Relaxed structures: amorphous Mo58Ti16Al14Nb12

A learned potential made each cell by melting and quenching, and DFT then relaxed it at 0 K.

A cell of the glass, with its volume free (14 Al, 58 Mo, 12 Nb and 16 Ti atoms), relaxed in r2SCAN:
100
Lattice="11.7734 0 0 0 11.7734 0 0 0 11.7734" pbc="T T T"
Nb 1.922 8.962 0.012
Nb 8.6 4.01 0.084
Mo 3.913 4.602 0.116
Mo 1.674 5.833 0.195
Mo 2.044 2.492 0.293
Ti 11.217 7.395 0.392
Ti 6.597 8.679 0.445
Mo 4.74 1.613 0.848
Mo 8.574 6.694 0.794
Mo 4.003 7.452 0.778
Mo 7.686 1.224 0.921
Mo 1.184 11.541 1.042
Al 9.265 9.183 1.339
Nb 4.279 10.431 1.253
Mo 6.169 5.832 1.404
Mo 10.913 5.087 1.659
Nb 10.066 0.011 1.905
Mo 0.042 9.465 2.098
Ti 7.028 10.765 2.105
Mo 0.286 2.088 2.18
Al 9.498 2.733 2.384
Ti 6.767 3.174 2.442
Mo 1.758 4.117 2.397
Mo 4.255 3.546 2.507
Ti 1.172 6.896 2.742
Nb 2.985 0.83 2.77
Al 8.573 5.157 2.888
Mo 5.243 8.41 2.984
Nb 3.687 6.091 3.145
Mo 2.516 9.472 3.094
Nb 10.348 7.217 3.243
Al 7.716 7.706 3.198
Mo 5.584 0.788 3.396
Mo 9.873 10.251 3.868
Nb 8.013 1.014 4.045
Mo 6.157 5.339 3.995
Mo 0.856 11.393 3.95
Ti 11.058 4.34 4.324
Ti 10.764 1.304 4.377
Mo 4.48 10.332 4.441
Mo 1.637 2.43 4.65
Al 0.418 8.736 4.701
Ti 7.2 9.992 4.662
Mo 8.346 3.556 4.9
Mo 1.958 4.967 4.995
Nb 5.269 2.821 5.121
Mo 8.637 6.142 5.417
Ti 6.027 7.521 5.513
Ti 3.002 7.914 5.519
Mo 3.591 0.67 5.829
Ti 9.567 8.661 5.751
Mo 11.642 6.35 5.925
Al 4.247 5.44 6.005
Al 6.232 0.303 6.125
Mo 2.096 10.327 6.27
Mo 11.275 10.803 6.32
Mo 8.92 11.5 6.402
Mo 10.423 1.984 6.667
Mo 1.087 1.065 6.83
Mo 6.522 4.711 6.797
Ti 0.596 3.821 7.021
Mo 7.273 9.244 7.137
Ti 7.987 2.278 7.221
Mo 9.527 4.732 7.218
Mo 4.863 9.961 7.209
Mo 3.158 3.123 7.438
Mo 0.448 8.409 7.362
Al 2.25 6.054 7.5
Al 9.945 7.242 7.958
Nb 4.828 7.352 8.047
Ti 5.593 2.06 8.226
Mo 7.428 6.669 8.218
Mo 3.387 0.119 8.371
Al 2.663 9.063 8.62
Ti 9.765 9.857 8.584
Mo 7.313 11.557 8.586
Al 0.731 10.808 8.826
Mo 4.768 4.723 8.945
Mo 0.095 5.716 8.942
Mo 10.13 0.539 8.963
Nb 10.209 3.154 9.181
Al 7.523 4.198 9.184
Nb 1.089 1.695 9.567
Mo 2.041 4.222 9.648
Mo 6.789 9.12 9.653
Mo 0.048 8.1 9.845
Mo 3.075 6.695 10.024
Mo 7.958 1.753 10.105
Al 3.822 2.296 10.106
Mo 9.622 5.702 10.096
Mo 9.017 8.202 10.548
Mo 4.424 9.111 10.492
Mo 6.222 6.334 10.655
Ti 2.892 11.614 10.916
Mo 5.748 11.551 10.896
Mo 6.075 3.283 11.218
Mo 11.082 10.401 11.217
Mo 8.449 10.975 11.192
Al 11.672 3.944 11.277
Mo 10.534 1.519 11.622

A cell of the glass, with its volume free (14 Al, 58 Mo, 12 Nb and 16 Ti atoms), relaxed in r2SCAN:
100
Lattice="11.7945 0 0 0 11.7945 0 0 0 11.7945" pbc="T T T"
Al 5.367 11.021 0.162
Nb 10.57 0.967 0.343
Ti 8.816 3.292 0.316
Mo 1.611 2.159 0.366
Mo 7.475 6.021 0.608
Mo 2.819 7.01 0.647
Al 6.775 1.394 0.726
Mo 1.011 11.297 0.902
Mo 4.259 2.713 1.365
Mo 10.095 6.053 1.383
Nb 8.865 8.484 1.447
Mo 3.171 9.712 1.431
Mo 11.369 3.312 1.703
Mo 5.725 8.17 1.669
Mo 4.924 5.526 1.845
Ti 3.508 0.433 1.942
Nb 0.247 8.877 1.949
Mo 2.472 4.594 2.051
Nb 7.178 10.651 2.108
Mo 9.988 10.877 2.11
Ti 6.729 3.593 2.322
Mo 0.754 6.409 2.27
Nb 8.953 1.487 2.569
Mo 0.202 0.635 2.98
Mo 9.193 4.299 2.97
Ti 7.566 6.451 3.121
Mo 3.042 7.635 3.115
Mo 5.985 1.067 3.328
Mo 1.759 2.77 3.62
Mo 2.049 10.359 3.722
Nb 4.941 10.049 3.839
Al 4.357 3.292 3.854
Mo 10.127 7.134 3.905
Ti 0.023 4.942 3.997
Mo 7.866 8.97 4.053
Mo 5.383 7.347 4.299
Al 10.738 9.767 4.313
Mo 0.804 7.879 4.721
Nb 3.457 0.77 4.836
Al 7.942 2.665 4.767
Nb 2.902 5.599 4.789
Mo 7.548 11.633 4.809
Ti 10.746 2.83 4.855
Mo 6.134 4.829 4.869
Mo 10.136 0.54 4.974
Al 0.924 1.189 5.445
Mo 9.238 4.998 5.559
Ti 3.376 8.388 5.828
Mo 7.724 6.898 5.932
Mo 5.735 1.808 5.951
Nb 0.865 10.406 6.139
Nb 6.357 9.155 6.333
Ti 3.884 3.436 6.482
Al 1.167 3.715 6.471
Mo 11.651 6.053 6.45
Mo 10.216 8.153 6.504
Ti 9.417 10.707 6.588
Mo 4.218 10.786 6.604
Mo 5.243 6.21 6.941
Mo 8.723 1.73 7.146
Ti 7.092 3.955 7.203
Al 6.845 11.638 7.355
Mo 1.383 7.882 7.496
Al 2.222 0.611 7.613
Mo 11.457 1.166 7.649
Mo 10.516 3.525 7.832
Mo 3.009 5.546 7.916
Ti 9.27 5.864 8.14
Mo 4.619 1.248 8.207
Mo 7.194 7.772 8.517
Mo 4.476 8.237 8.458
Mo 2.575 9.915 8.498
Mo 11.448 10.261 8.495
Mo 4.851 3.897 8.845
Mo 11.105 7.773 8.936
Ti 0.474 5.28 8.981
Nb 8.494 10.107 9.016
Ti 2.024 2.814 9.175
Mo 5.569 10.576 9.326
Mo 9.695 0.768 9.427
Al 8.435 3.236 9.442
Mo 7.23 5.629 9.714
Ti 6.874 1.063 9.786
Al 2.26 7.063 9.921
Al 0.592 0.41 10.118
Mo 11.184 2.831 10.329
Mo 10.002 5.098 10.633
Al 9.056 7.607 10.631
Ti 5.014 6.475 10.701
Mo 4.412 1.792 10.79
Ti 3.086 11.484 10.757
Mo 4.008 8.911 10.92
Mo 1.318 9.401 10.902
Mo 6.666 8.644 11.04
Al 3.321 4.403 11.101
Mo 10.618 10.019 11.137
Nb 6.069 3.786 11.298
Mo 8.09 10.879 11.384
Mo 11.669 7.324 11.459
Mo 0.806 4.807 11.618

A cell of the glass, with its volume free (14 Al, 58 Mo, 12 Nb and 16 Ti atoms), relaxed in r2SCAN:
100
Lattice="11.7777 0 0 0 11.7777 0 0 0 11.7777" pbc="T T T"
Ti 6.605 10.885 0.038
Mo 3.476 2.501 0.167
Mo 7.289 7.861 0.204
Ti 4.789 6.677 0.621
Mo 11.262 10.276 0.617
Al 0.948 3.032 0.738
Mo 8.516 0.676 0.933
Mo 2.409 5.397 0.942
Mo 9.77 7.63 0.909
Al 9.13 5.107 1.203
Ti 0.551 7.569 1.24
Mo 1.061 0.426 1.546
Mo 10.229 2.641 1.491
Mo 3.078 8.289 1.537
Mo 5.492 1.363 1.704
Ti 7.445 3.069 1.716
Mo 4.793 4.066 1.776
Ti 3.734 11.153 1.829
Mo 5.698 8.956 1.913
Mo 8.531 10.202 1.88
Mo 11.64 4.967 2.281
Mo 6.727 5.713 2.504
Al 2.856 1.97 2.702
Ti 1.397 9.739 2.858
Al 8.122 7.925 2.989
Al 10.63 8.928 3.039
Mo 10.85 11.539 2.972
Mo 6.563 11.228 3.183
Al 2.418 4.602 3.363
Nb 4.11 6.983 3.5
Mo 8.79 1.27 3.627
Nb 11.743 2.299 3.68
Mo 1.274 7.107 3.748
Mo 9.155 4.147 3.808
Mo 10.257 6.47 3.754
Mo 3.768 9.719 4.09
Mo 6.78 2.737 4.229
Mo 4.772 0.879 4.271
Al 6.262 8.9 4.516
Mo 8.814 10.368 4.62
Nb 1.807 11.746 4.586
Al 5.005 4.727 4.686
Mo 0.227 4.614 4.941
Mo 3.127 2.834 5.147
Nb 7.213 6.328 5.082
Mo 11.562 9.543 5.358
Al 10.605 0.286 5.565
Mo 9.265 8.083 5.56
Mo 2.612 5.731 5.797
Nb 9.737 2.76 5.972
Ti 7.539 0.466 6.062
Mo 2.393 8.954 6.113
Mo 0.757 2.017 6.25
Nb 4.765 7.487 6.33
Ti 4.879 10.67 6.261
Mo 9.813 5.601 6.393
Mo 0.325 7.029 6.407
Al 7.474 4.056 6.486
Al 5.376 2.136 6.652
Mo 3.109 0.713 6.855
Nb 7.171 9.195 7.01
Ti 0.574 11.024 7.27
Mo 5.135 4.929 7.435
Mo 0.302 4.112 7.516
Mo 2.901 3.569 7.642
Mo 7.602 6.5 7.714
Ti 9.309 10.795 7.784
Mo 7.603 1.995 8.174
Mo 2.728 6.355 8.228
Nb 10.058 8.23 8.223
Mo 10.267 1.548 8.335
Mo 9.424 4.309 8.494
Mo 1.257 8.637 8.517
Mo 4.341 8.757 8.564
Mo 1.166 1.522 8.758
Nb 5.918 11.388 8.777
Nb 2.908 10.89 8.894
Ti 11.725 6.054 9.011
Ti 4.201 1.94 9.155
Mo 6.871 4.18 9.255
Mo 7.256 8.883 9.488
Mo 5.675 6.796 9.672
Mo 11.713 10.693 9.674
Al 11.325 3.25 10.048
Al 8.269 0.442 10.079
Mo 1.926 4.08 10.105
Ti 8.826 6.42 10.275
Nb 4.354 4.564 10.459
Mo 11.47 8.065 10.588
Mo 2.369 6.938 10.667
Ti 8.814 3.149 10.931
Nb 9.216 9.713 10.882
Mo 1.742 0.739 10.986
Al 4.31 0.06 11.07
Ti 10.777 0.861 11.117
Mo 6.201 2.116 11.123
Mo 4.76 9.181 11.073
Ti 2.063 9.701 11.417
Mo 11.444 5.359 11.528
Mo 6.762 5.045 11.703

A cell of the glass, with its volume free (14 Al, 58 Mo, 12 Nb and 16 Ti atoms), relaxed in r2SCAN:
100
Lattice="11.782 0 0 0 11.782 0 0 0 11.782" pbc="T T T"
Mo 6.524 4.82 0.097
Mo 3.991 3.028 0.216
Ti 1.685 10.635 0.223
Mo 10.403 7.515 0.377
Mo 8.548 11.78 0.374
Mo 8.503 3.088 0.645
Mo 1.413 2.015 0.733
Nb 4.106 9.158 0.697
Mo 11.271 4.594 0.876
Mo 1.099 7.693 0.907
Al 10.861 10.138 0.884
Mo 10.539 1.5 1.23
Mo 5.973 7.099 1.315
Al 8.215 9.073 1.349
Mo 3.636 0.466 1.515
Mo 2.006 4.705 1.467
Mo 8.757 6.13 1.71
Mo 6.083 10.973 1.747
Mo 5.727 2.523 1.913
Mo 4.613 5.037 2.349
Ti 3.006 7.222 2.459
Nb 0.556 0.006 2.813
Mo 7.859 1.644 2.821
Ti 9.422 11.047 2.851
Al 3.281 2.8 2.951
Mo 9.815 3.811 2.953
Ti 7.227 4.599 2.999
Mo 11.663 6.113 2.963
Ti 0.367 9.065 3.126
Mo 2.821 10.241 3.14
Ti 0.582 2.91 3.207
Mo 9.69 8.308 3.401
Nb 4.991 8.983 3.623
Al 7.087 7.269 3.726
Ti 5.292 0.344 3.871
Mo 7.366 10.053 3.925
Mo 1.99 5.13 3.999
Mo 10.185 1.533 4.144
Mo 2.752 0.7 4.494
Mo 9.321 5.956 4.474
Ti 5.65 3.131 4.68
Mo 2.692 7.906 4.845
Nb 4.457 5.797 5.009
Mo 7.945 0.575 5.183
Nb 11.59 7.45 5.382
Mo 10.4 10.684 5.385
Nb 8.409 3.49 5.514
Mo 0.409 1.054 5.566
Ti 2.337 2.997 5.554
Ti 11.302 3.903 5.715
Mo 8.533 8.404 5.776
Nb 1.212 10.107 5.837
Mo 5.625 8.182 6.019
Mo 3.755 10.478 6.047
Al 7.154 5.942 6.06
Al 4.742 1.438 6.461
Al 1.819 5.708 6.498
Nb 6.283 10.626 6.495
Al 9.892 1.501 6.862
Nb 9.769 6.174 7.098
Mo 3.132 8.024 7.23
Al 2.324 0.794 7.307
Mo 6.145 3.79 7.345
Mo 7.291 1.515 7.561
Ti 10.514 9.001 7.625
Mo 8.732 10.896 7.566
Al 5.153 6.28 7.749
Ti 3.25 3.721 7.794
Mo 11.45 11.446 8.134
Mo 0.286 2.222 8.215
Al 0.735 7.493 8.249
Mo 7.594 8.333 8.297
Mo 9.51 3.708 8.363
Mo 0.191 4.787 8.499
Mo 4.432 11.522 8.488
Mo 4.89 9.089 8.817
Mo 1.951 10.308 8.752
Ti 7.512 5.633 8.919
Mo 2.838 6.068 9.008
Mo 4.688 2.11 9.295
Mo 6.949 11.508 9.359
Mo 10.081 7.041 9.458
Ti 9.377 1.207 9.68
Al 7.319 3.079 9.82
Mo 4.984 4.549 9.806
Mo 2.073 1.119 9.961
Nb 9.325 9.898 10.249
Mo 5.497 7.152 10.301
Ti 2.545 8.291 10.344
Mo 0.042 9.083 10.327
Nb 2.122 3.799 10.426
Al 11.273 2.909 10.647
Mo 11.495 0.168 10.74
Mo 9.388 4.932 10.785
Mo 0.67 6.131 10.753
Mo 4.12 11.358 10.972
Mo 7.968 7.309 11.12
Nb 6.538 9.638 11.084
Ti 6.308 1.25 11.534
Al 3.58 6.102 11.754

A cell of the glass, with its volume free (14 Al, 58 Mo, 12 Nb and 16 Ti atoms), relaxed in r2SCAN:
100
Lattice="11.7843 0 0 0 11.7843 0 0 0 11.7843" pbc="T T T"
Ti 4.233 8.534 0.031
Nb 5.584 4.154 0.144
Mo 4.565 11.437 0.132
Mo 1.677 10.423 0.229
Ti 1.007 1.707 0.575
Mo 8.195 2.712 0.942
Mo 3.149 5.986 0.902
Mo 7.25 11.755 0.87
Mo 10.06 0.298 1.141
Mo 5.98 6.67 1.131
Nb 8.958 7.431 1.125
Ti 1.635 8.124 1.225
Mo 0.746 4.163 1.29
Mo 6.234 9.217 1.428
Al 3.277 3.444 1.597
Mo 5.657 2.124 1.739
Al 9.926 4.811 1.68
Mo 10.934 9.727 1.667
Mo 3.182 0.784 1.919
Mo 0.09 6.506 2.295
Mo 10.724 2.338 2.437
Mo 3.501 10.02 2.4
Mo 7.441 4.915 2.487
Al 0.631 0.021 2.687
Mo 8.181 10.036 2.71
Mo 4.02 7.677 2.933
Mo 5.675 11.782 3.021
Mo 5.025 4.95 3.15
Ti 8.397 0.96 3.28
Mo 10.222 8.257 3.442
Nb 1.482 2.445 3.518
Mo 2.521 5.152 3.5
Ti 7.046 7.378 3.57
Mo 1.173 9.44 3.619
Mo 4.029 2.507 4.044
Mo 8.907 3.534 4.133
Ti 11.526 4.465 4.079
Mo 6.517 2.603 4.311
Mo 10.259 10.995 4.252
Ti 5.593 9.53 4.357
Ti 9.518 6.199 4.458
Mo 1.21 7.056 4.59
Ti 3.446 11.613 4.635
Mo 11.114 1.689 5.099
Al 8.471 9.091 5.315
Al 6.985 5.307 5.377
Ti 4.211 6.559 5.549
Mo 7.109 11.337 5.456
Mo 0.889 11.153 5.56
Ti 2.996 9.054 5.672
Mo 8.795 1.353 6.021
Al 2.208 1.867 6.033
Mo 2.024 4.65 6.062
Nb 11.361 8.771 6.068
Nb 4.601 3.97 6.194
Al 11.4 5.935 6.484
Mo 6.323 7.888 6.504
Nb 4.966 1.381 6.602
Mo 9.34 4.284 6.664
Mo 9.897 10.966 6.774
Mo 7.129 3.056 6.932
Mo 0.086 3.304 7.065
Mo 5.225 10.517 7.241
Ti 9.097 7.169 7.251
Mo 1.901 7.277 7.267
Mo 2.823 11.468 7.461
Ti 0.402 0.692 7.84
Mo 7.633 9.3 8.15
Al 7.233 0.508 8.214
Al 3.643 5.462 8.269
Nb 6.876 5.945 8.335
Mo 2.749 2.725 8.421
Mo 1.031 9.771 8.396
Nb 4.605 8.124 8.491
Nb 9.892 1.939 8.551
Mo 1.028 5.154 8.699
Mo 11.494 7.427 8.731
Mo 10.124 4.887 9.012
Ti 5.256 3.378 9.102
Al 10.099 9.807 9.058
Mo 4.545 0.658 9.225
Mo 7.977 3.301 9.576
Al 3.333 10.052 9.837
Mo 0.561 2.842 9.935
Mo 9.33 7.402 9.966
Mo 2.004 0.501 10.139
Nb 2.215 7.351 10.151
Nb 6.196 10.458 10.19
Mo 5.018 6.109 10.405
Mo 8.766 0.51 10.456
Ti 11.32 11.706 10.581
Mo 2.673 4.506 10.721
Al 6.879 7.919 10.669
Mo 6.372 1.595 10.827
Al 11.534 8.755 11.035
Al 3.761 2.159 11.22
Nb 8.222 5.313 11.247
Ti 11.493 5.838 11.303
Mo 10.286 2.884 11.366
Mo 8.802 9.804 11.49

A cell of the glass, with its volume free (14 Al, 58 Mo, 12 Nb and 16 Ti atoms), relaxed in r2SCAN:
100
Lattice="11.7744 0 0 0 11.7744 0 0 0 11.7744" pbc="T T T"
Mo 5.931 10.776 0.128
Mo 7.946 6.217 0.402
Al 10.852 5.527 0.553
Nb 10.706 9.946 0.582
Nb 1.838 4.652 0.689
Mo 5.537 7.791 0.921
Mo 6.787 3.566 1.004
Mo 0.786 7.713 1.046
Mo 7.924 8.987 1.081
Mo 3.494 9.139 1.254
Mo 2.007 1.74 1.382
Ti 11.348 2.966 1.491
Ti 1.482 10.515 1.817
Ti 8.498 11.477 1.76
Al 9.844 7.434 1.884
Mo 3.9 0.219 1.99
Mo 6.309 1.286 2.059
Mo 3.2 6.121 2.218
Mo 11.155 0.322 2.296
Mo 8.863 2.268 2.348
Ti 4.194 3.332 2.296
Mo 6.025 5.459 2.486
Mo 8.95 4.822 2.677
Nb 5.927 10.393 2.781
Mo 0.208 6.19 2.965
Mo 7.382 7.572 3.155
Ti 1.642 3.899 3.362
Ti 11.064 9.285 3.362
Mo 1.903 8.355 3.471
Nb 4.6 7.574 3.656
Mo 1.348 1.151 3.825
Al 6.579 3.263 4
Mo 3.454 10.485 4.038
Mo 8.449 9.743 4.054
Mo 4.326 1.488 4.239
Mo 10.998 2.588 4.366
Mo 10.003 0.091 4.497
Al 7.297 0.691 4.509
Nb 9.766 6.951 4.559
Mo 4.317 4.684 4.672
Mo 0.889 10.531 4.894
Mo 7.07 5.688 5.071
Mo 2.36 6.215 5.183
Al 5.835 9.297 5.193
Al 11.634 5.03 5.261
Ti 8.995 3.951 5.543
Nb 1.843 3.153 5.816
Ti 0.478 7.765 5.856
Mo 3.186 8.921 5.987
Mo 7.862 8.027 6.149
Ti 5.097 11.554 6.337
Mo 5.022 6.832 6.379
Mo 2.627 0.299 6.466
Mo 0.159 0.787 6.605
Mo 9.405 1.486 6.594
Mo 4.447 2.479 6.558
Ti 10.302 9.734 6.553
Ti 7.745 10.761 6.56
Mo 6.174 4.349 7.037
Mo 9.898 6.264 7.002
Mo 11.116 3.481 7.33
Al 3.408 4.909 7.283
Mo 1.072 9.849 7.546
Nb 6.829 1.651 7.695
Mo 0.797 5.493 7.783
Mo 5.799 8.783 7.795
Mo 7.475 6.321 8.044
Mo 1.976 2.669 8.234
Mo 2.588 7.469 8.179
Al 3.587 10.209 8.214
Al 11.356 7.94 8.491
Mo 8.693 8.922 8.613
Ti 8.882 0.162 8.72
Ti 8.973 3.207 8.768
Mo 4.35 0.801 9.033
Mo 4.933 6.288 9.049
Mo 1.661 0.024 9.057
Al 11.248 1.496 9.116
Ti 4.705 3.36 9.115
Mo 6.376 10.834 9.169
Al 10.947 10.434 9.526
Ti 9.763 5.826 9.664
Mo 2.636 4.905 9.811
Nb 7.036 4.594 10.054
Mo 11.656 3.822 10.288
Mo 0.626 6.407 10.339
Nb 4.493 8.935 10.328
Mo 7.069 7.92 10.399
Nb 1.406 9.223 10.525
Mo 2.083 2.311 10.725
Nb 7.31 1.434 10.89
Al 8.454 10.509 10.862
Mo 10.122 7.96 10.967
Mo 3.084 6.998 11.319
Al 3.154 11.34 11.309
Mo 9.853 1.111 11.387
Mo 0.423 0.3 11.472
Nb 4.636 2.001 11.571
Al 9.195 3.691 11.609
Ti 4.916 5.139 11.743
